Relaxed structures from a DFT study of these cases:
- a full inhibitor layer of (dimethylamino)trimethylsilane (bound by SiMe3(NMe2) + H* → SiC3H9* + C2H7N) on amorphous TiO2 with 4.1 OH per nm²
- an inhibitor layer of (dimethylamino)trimethylsilane (bound by SiMe3(NMe2) + H* → SiC3H9* + C2H7N) on amorphous TiO2 with 4.1 OH per nm²

They can include metastable forms and reference structures, such as a clean host or a free molecule. Learned potentials proposed many of the starting structures, and made any amorphous part.

A slab (H6O75Ti36), relaxed in r2SCAN+rVV10 with the first 47 atoms held:
117
Lattice="13 0 0 -6.5 11.2583 0 0 0 27.5" pbc="T T F"
O 7.145 3.862 6
O -3.152 5.491 6.403
O 4.19 3.112 6.476
O 3.922 0.177 6.751
Ti 8.773 4.061 6.781
O -2.293 8.465 6.923
O 9.6 2.466 7.042
Ti 5.65 3.967 7.069
Ti -2.344 6.75 7.476
Ti 3.905 1.723 7.724
O 5.365 5.664 7.66
Ti -2.189 10.043 7.885
O -0.652 6.258 7.987
Ti 9.406 1.253 8.396
O 8.118 4.448 8.43
O 4.618 8.38 8.356
O 4.009 11.092 8.418
O 5.609 2.754 8.466
O 7.615 0.843 8.588
O 2.293 1.978 8.579
O -0.467 9.516 8.633
O -3.709 9.711 8.83
Ti 5.281 6.845 9.042
O 4.681 0.531 9.054
O -3.212 6.684 9.059
O 7.301 7.459 9.077
O 1.489 4.777 9.332
O 6.505 10.214 9.357
Ti 4.756 9.804 9.48
Ti 6.247 1.338 9.596
Ti 8.244 5.801 9.605
Ti 0.101 5.889 9.558
Ti -5.105 9.102 9.731
O 9.809 2.031 9.945
O 3.756 6.204 9.909
Ti 1.299 1.832 10.098
Ti 0.307 9.35 10.187
O 2.165 9.78 10.227
O -0.526 1.768 10.281
O 6.402 5.481 10.282
O 0.693 7.411 10.531
Ti 2.87 4.807 10.566
O -1.097 5.112 10.661
O 4.293 3.589 10.766
O 5.373 8.192 10.752
O -0.17 11.157 10.923
O 1.778 0.325 10.963
O 6.782 2.569 11.074
Ti 10.989 1.424 11.197
O 8.903 5.037 11.154
O 1.808 3.08 11.344
O -1.388 8.982 11.258
O 4.385 10.726 11.274
Ti 5.808 4.258 11.444
O -4.386 8.76 11.432
Ti -2.453 4.95 11.838
Ti 2.661 10.128 11.959
O 10.704 3.055 12.148
O 1.959 5.52 12.099
O 8.765 0.723 12.161
Ti 1.506 7.295 12.298
Ti -2.822 8.58 12.327
O 4.685 5.587 12.363
Ti 5.069 7.502 12.361
O 3.121 8.132 12.358
O 0.929 9.359 12.429
O -2.443 6.764 12.528
Ti -0.753 10.434 12.616
Ti 2.145 0.085 12.73
Ti 7.456 1.848 12.685
O -2.697 10.624 12.717
O 6.795 6.988 12.992
O 11.91 1.182 13.091
Ti 1.87 3.389 13.216
O 6.337 3.895 13.316
O 6.252 0.747 13.468
O 5.452 8.987 13.451
O 2.152 1.642 13.593
O -5.589 10.34 13.62
O -2.225 4.747 13.794
Ti -1.457 3 13.883
O 0.257 3.676 13.95
O 0.493 6.897 13.857
O -1.193 9.129 13.917
Ti 5.403 10.799 13.918
H 0.257 5.963 13.98
Ti 7.323 8.366 14.004
O 3.469 10.484 14.022
O 8.381 2.606 14.132
O -3.781 8.18 14.062
O 3.254 4.029 14.215
Ti 4.781 4.953 14.191
Ti -2.929 6.437 14.428
O 4.381 6.695 14.655
H 7.066 0.373 15.025
O 8.522 5.623 15.011
Ti 7.494 4.162 15.057
Ti -0.404 8.296 15.3
O 10.783 2.405 15.381
O 1.367 8.877 15.393
O -1.638 6.864 15.55
O 7.854 0.348 15.597
Ti 2.687 10.046 15.64
O 5.878 4.668 15.68
O 6.726 8.145 15.694
O 5.779 11.103 15.664
Ti 9.057 1.872 15.805
Ti 5.016 7.569 16.139
H 6.267 10.403 16.126
O 3.963 8.989 16.432
O 8.175 3.212 16.538
O 9.819 0.345 16.824
O -0.928 9.203 16.779
H 10.79 0.325 16.864
H -1.777 9.078 17.21
H 5.364 5.656 17.533
O 5.002 6.549 17.617

A slab (C12H38O75Si4Ti36), relaxed in r2SCAN+rVV10 with the first 47 atoms held:
165
Lattice="13 0 0 -6.5 11.2583 0 0 0 27.5" pbc="T T F"
O 7.145 3.862 6
O -3.152 5.491 6.403
O 4.19 3.112 6.476
O 3.922 0.177 6.751
Ti 8.773 4.061 6.781
O -2.293 8.465 6.923
O 9.6 2.466 7.042
Ti 5.65 3.967 7.069
Ti -2.344 6.75 7.476
Ti 3.905 1.723 7.724
O 5.365 5.664 7.66
Ti -2.189 10.043 7.885
O -0.652 6.258 7.987
Ti 9.406 1.253 8.396
O 8.118 4.448 8.43
O 4.618 8.38 8.356
O 4.009 11.092 8.418
O 5.609 2.754 8.466
O 7.615 0.843 8.588
O 2.293 1.978 8.579
O -0.467 9.516 8.633
O -3.709 9.711 8.83
Ti 5.281 6.845 9.042
O 4.681 0.531 9.054
O -3.212 6.684 9.059
O 7.301 7.459 9.077
O 1.489 4.777 9.332
O 6.505 10.214 9.357
Ti 4.756 9.804 9.48
Ti 6.247 1.338 9.596
Ti 8.244 5.801 9.605
Ti 0.101 5.889 9.558
Ti -5.105 9.102 9.731
O 9.809 2.031 9.945
O 3.756 6.204 9.909
Ti 1.299 1.832 10.098
Ti 0.307 9.35 10.187
O 2.165 9.78 10.227
O -0.526 1.768 10.281
O 6.402 5.481 10.282
O 0.693 7.411 10.531
Ti 2.87 4.807 10.566
O -1.097 5.112 10.661
O 4.293 3.589 10.766
O 5.373 8.192 10.752
O -0.17 11.157 10.923
O 1.778 0.325 10.963
O 6.78 2.581 11.077
Ti 10.978 1.406 11.202
O 8.902 5.042 11.151
O -1.376 8.967 11.248
O 1.811 3.074 11.343
O 4.436 10.677 11.289
Ti 5.803 4.252 11.447
O -4.348 8.801 11.431
Ti -2.455 4.944 11.835
Ti 2.687 10.107 11.956
O 8.877 0.708 12.072
O 10.749 3.063 12.103
O 1.918 5.513 12.087
Ti 1.483 7.286 12.307
Ti 5.067 7.48 12.335
Ti -2.77 8.586 12.332
O 4.628 5.58 12.415
O 3.112 8.077 12.362
O 0.934 9.36 12.436
O -2.435 6.756 12.544
Ti 7.57 1.818 12.631
Ti 2.136 0.025 12.704
Ti -0.699 10.485 12.652
O -2.665 10.666 12.718
O 6.808 6.959 12.918
O 11.83 1.168 13.118
Ti 1.784 3.323 13.198
O 6.234 3.914 13.348
O 6.412 0.706 13.508
O -5.667 10.275 13.509
O 2.052 1.578 13.597
O 5.385 8.853 13.558
O 8.493 2.81 13.81
O -2.27 4.725 13.794
Ti -1.545 2.972 13.9
O 0.18 3.628 13.939
O 0.516 6.934 13.921
O -1.249 9.119 13.898
O 3.442 10.424 13.946
Ti 5.372 10.75 13.889
H 0.231 6.013 14.035
Ti 7.308 8.318 13.962
O -3.808 8.144 14.061
O 3.185 3.961 14.181
Ti 4.715 4.859 14.192
Ti -2.981 6.409 14.426
Ti 7.578 3.979 14.938
O 4.434 6.481 14.946
O 8.474 5.524 15.004
Ti -0.491 8.322 15.297
O 1.263 9.002 15.42
O 10.834 2.442 15.499
O -1.666 6.821 15.527
H 4.351 1.537 15.621
Ti 2.743 9.954 15.597
O 5.74 11.043 15.594
O 6.804 8.01 15.678
H -4.029 11.03 15.726
O 5.766 4.221 15.774
H 0.907 2.331 16.165
Ti 5.133 7.573 16.233
H 5.918 1.165 16.348
O 8.113 3.074 16.425
O 9 0.248 16.507
C 4.941 1.615 16.539
O 3.958 8.91 16.462
H -4.521 9.507 16.494
H 2.672 3.895 16.606
C -4.533 10.592 16.59
Ti 9.52 1.979 16.682
O -1.063 9.17 16.786
Si 0.282 0.063 16.885
C 0.5 1.895 17.08
Si 5.076 3.387 17.086
H 4.442 1.004 17.296
H -0.425 2.413 17.324
C 3.382 4.105 17.404
H -3.922 10.845 17.461
H 3.424 5.184 17.552
H -2.55 5.343 17.821
O 5.317 6.756 17.846
H 1.219 2.079 17.883
H 1.128 7.456 18.128
O 10.141 2.29 18.339
H 2.986 3.663 18.324
H -0.392 6.559 18.265
H 8.79 5.107 18.372
Si -0.787 9.009 18.407
H 6.041 9.489 18.4
C 6 10.581 18.405
H 1.175 10.532 18.507
H 4.957 10.888 18.509
H 6.987 2.957 18.612
C 6.092 3.576 18.633
H 4.78 6.933 18.622
C 9.834 5.114 18.696
C 0.167 7.416 18.651
H 6.387 4.617 18.776
H -3.122 8.269 18.779
H 6.185 0.14 18.862
C 0.215 10.456 19.021
H -0.233 3.919 19.189
C -2.428 8.937 19.293
H -2.892 9.925 19.347
H 6.544 10.924 19.29
H -3.041 5.936 19.407
H 5.485 3.276 19.492
Si 10.331 3.494 19.469
H 0.378 7.226 19.707
C -0.878 3.553 19.989
H 0.411 10.36 20.093
H -0.52 2.564 20.286
H -2.304 8.576 20.318
H 8.209 3.025 20.665
H -0.759 4.222 20.846
C 9.265 3.073 20.937
H 9.548 2.105 21.356
H 9.373 3.823 21.725
